Relaxed surfaces of LaKCO4 (P-6m2)

Miller indices refer to the conventional cell with roughly a = 5.2 Å, c = 4.5 Å. A slab's termination, or an adsorbate's site, needn't be the most stable one. Unless it was free, the lattice is the bulk crystal's, which may come from another functional.

A (10-10) slab (3 C, 3 K, 3 La and 12 O atoms), relaxed in PBEsol with the first 7 atoms held:
21
Lattice="4.4964 0 0 0 5.28 0 0 0 27.8336" pbc="T T F"
La 0 2.64 12.393
O 2.248 2.64 12.393
O 0 0 12.625
C 0 0 13.917
O 0 1.118 14.563
O 0 4.162 14.563
K 2.248 2.64 15.441
La 0 0 7.94
O 2.248 0 7.971
O 0 2.64 8.046
C 0 2.64 9.324
O 0 1.522 9.987
O 0 3.758 9.987
K 2.248 0 10.889
La 0 0 16.963
O 2.248 0 17.063
O 0 2.64 17.212
C 0 2.64 18.523
O 0 1.509 19.138
O 0 3.771 19.138
K 2.248 0 19.71

A (11-20) slab (4 C, 4 K, 4 La and 16 O atoms), relaxed in PBEsol:
28
Lattice="4.4964 0 0 0 9.1452 0 0 0 25.7969" pbc="T T F"
O 0 6.748 7.911
O 2.248 0.349 8.823
C 0 6.081 8.984
La 0 8.989 8.956
K 2.248 3.129 9.082
O 0 4.797 9.056
O 0 6.756 10.14
O 0 2.164 10.393
O 0 0.209 11.485
C 0 1.506 11.498
La 0 4.595 11.593
O 2.248 4.411 11.704
K 2.248 7.587 11.716
O 0 2.128 12.63
O 0 6.701 13.167
K 2.248 3.015 14.081
O 2.248 8.983 14.093
La 0 0.022 14.204
O 0 4.781 14.312
C 0 6.078 14.298
O 0 6.737 15.404
O 0 2.183 15.657
O 0 0.225 16.741
K 2.248 7.701 16.715
C 0 1.508 16.813
La 0 4.416 16.841
O 2.248 4.921 16.974
O 0 2.176 17.886

A (21-30) slab (6 C, 6 K, 6 La and 24 O atoms), relaxed in PBEsol with the first 17 atoms held:
42
Lattice="4.4964 0 0 0 13.9695 0 0 0 26.478" pbc="T T F"
O 0 7.408 11.277
K 2.248 12.972 11.345
O 0 2.841 11.745
La 0 9.978 11.921
O 2.248 9.978 11.921
C 0 6.985 12.497
O 0 5.717 12.741
O 0 12.397 13.005
K 2.248 3.991 13.073
O 0 7.83 13.473
La 0 0.998 13.649
O 2.248 0.998 13.649
C 0 11.974 14.225
O 0 10.706 14.469
O 0 3.416 14.733
K 2.248 8.98 14.801
O 0 12.819 15.201
O 0 11.391 7.894
La 0 13.799 8.56
O 2.248 13.941 8.726
C 0 10.934 9.07
O 0 9.675 9.37
O 0 2.457 9.543
K 2.248 8.228 9.695
O 2.248 5.315 10.076
O 0 11.792 10.088
La 0 4.912 10.284
C 0 1.999 10.735
O 0 0.74 10.993
La 0 5.975 15.373
O 2.248 6.022 15.423
C 0 2.985 15.976
O 0 1.715 16.181
K 2.248 0.06 16.317
O 0 8.434 16.391
O 0 3.854 16.925
La 0 10.844 17.061
O 2.248 11.357 17.095
C 0 8.008 17.656
O 0 6.739 17.854
K 2.248 5.19 18.029
O 0 8.885 18.572

A (0001) slab (8 C, 8 K, 8 La and 32 O atoms), relaxed in PBEsol:
56
Lattice="5.28 0 0 0 9.1452 0 0 0 33.6257" pbc="T T F"
K 0 5.269 7.369
O 2.64 4.976 7.863
O 0 4.278 9.93
La 2.64 4.555 9.873
O 1.114 2.339 10.036
O 4.166 2.339 10.036
C 0 2.988 10.007
O 2.64 8.963 10.141
La 0 0.017 10.233
O 1.515 7.037 10.194
O 3.765 7.037 10.194
C 2.64 7.665 10.181
K 0 5.908 12.231
O 0 0.161 12.273
K 2.64 1.688 12.288
O 2.64 4.556 12.334
La 2.64 4.6 14.5
O 1.52 7.012 14.528
O 3.76 7.012 14.528
C 2.64 7.655 14.532
O 2.64 8.948 14.544
La 0 0.018 14.625
O 1.118 2.413 14.596
O 4.162 2.413 14.596
C 0 3.059 14.591
O 0 4.351 14.575
O 0 0.047 16.794
K 2.64 1.542 16.825
O 2.64 4.62 16.832
K 0 6.115 16.8
La 2.64 4.59 19
O 1.522 6.986 19.03
O 3.758 6.986 19.03
C 2.64 7.632 19.035
La 0 0.027 19.126
O 1.12 2.439 19.098
O 4.16 2.439 19.098
C 0 3.082 19.094
O 0 4.375 19.081
O 2.64 8.923 19.051
K 0 6.26 21.338
O 0 9.129 21.291
K 2.64 1.335 21.394
O 2.64 4.733 21.353
O 1.125 2.464 23.432
O 4.155 2.464 23.432
C 0 3.093 23.445
La 2.64 4.59 23.393
O 0 4.391 23.484
O 1.526 6.911 23.589
O 3.754 6.911 23.589
C 2.64 7.56 23.619
O 2.64 8.851 23.695
La 0 9.128 23.753
O 0 0.403 25.762
K 2.64 0.696 26.257
